Relaxed crystal structures

CaCo2Ga3 (Cmcm), relaxed in r2SCAN:
{"group": "Cmcm", "cell": {"a": 9.813, "b": 8.093, "c": 4.949}, "sites": [["Ca", "4c", 0, 0.1635, 0.25], ["Co", "8e", 0.2862, 0, 0], ["Ga", "4c", 0, 0.5574, 0.25], ["Ga", "8g", 0.1922, 0.7724, 0.25]]}

CaRu2Ga3 (Cmcm), relaxed in r2SCAN:
{"group": "Cmcm", "cell": {"a": 9.64, "b": 7.759, "c": 5.788}, "sites": [["Ca", "4c", 0, 0.1484, 0.25], ["Ru", "8e", 0.2916, 0, 0], ["Ga", "4c", 0, 0.5349, 0.25], ["Ga", "8g", 0.1938, 0.773, 0.25]]}

CaRh3B2 (P6/mmm), relaxed in r2SCAN:
{"group": "P6/mmm", "cell": {"a": 5.56, "c": 2.914}, "sites": [["Ca", "1a", 0, 0, 0], ["Rh", "3g", 0.5, 0, 0.5], ["B", "2c", "1/3", "2/3", 0]]}

Li3CaGa2 (C2/m), relaxed in r2SCAN:
{"group": "C2/m", "cell": {"a": 13.427, "b": 4.423, "c": 9.171, "beta": 121.6}, "sites": [["Li", "4i", 0.0495, 0, 0.3908], ["Li", "4i", 0.2595, 0, 0.4211], ["Li", "4i", 0.4219, 0, 0.3129], ["Ca", "4i", 0.132, 0, 0.0038], ["Ga", "4i", 0.2061, 0, 0.7252], ["Ga", "4i", 0.4116, 0, 0.7817]]}

CaGa (Cmcm), relaxed in r2SCAN:
{"group": "Cmcm", "cell": {"a": 4.109, "b": 11.474, "c": 4.366}, "sites": [["Ca", "4c", 0, 0.1455, 0.25], ["Ga", "4c", 0, 0.4335, 0.25]]}

CaPt3Al2 (P6/mmm), relaxed in r2SCAN:
{"group": "P6/mmm", "cell": {"a": 5.596, "c": 3.899}, "sites": [["Ca", "1a", 0, 0, 0], ["Pt", "3g", 0.5, 0, 0.5], ["Al", "2c", "1/3", "2/3", 0]]}

CaPd3Si2 (C2/m), relaxed in r2SCAN:
{"group": "C2/m", "cell": {"a": 16.174, "b": 3.974, "c": 9.887, "beta": 107.96}, "sites": [["Ca", "2a", 0, 0, 0], ["Ca", "4i", 0.1568, 0, 0.6969], ["Pd", "2d", 0, 0.5, 0.5], ["Pd", "4i", 0.039, 0, 0.3273], ["Pd", "4i", 0.219, 0, 0.3944], ["Pd", "4i", 0.3223, 0, 0.0387], ["Pd", "4i", 0.3752, 0, 0.799], ["Si", "4i", 0.198, 0, 0.1299], ["Si", "4i", 0.3629, 0, 0.5528], ["Si", "4i", 0.4633, 0, 0.2241]]}

CaLa3Pt2 (Pmc21), relaxed in r2SCAN:
{"group": "Pmc2_1", "cell": {"a": 4.999, "b": 9.147, "c": 7.505}, "sites": [["Ca", "2a", 0, 0.0863, 0], ["La", "2a", 0, 0.3373, 0.3607], ["La", "2b", 0.5, 0.1573, 0.6505], ["La", "2b", 0.5, 0.4102, 0.0027], ["Pt", "2a", 0, 0.3394, 0.753], ["Pt", "2b", 0.5, 0.1687, 0.2517]]}
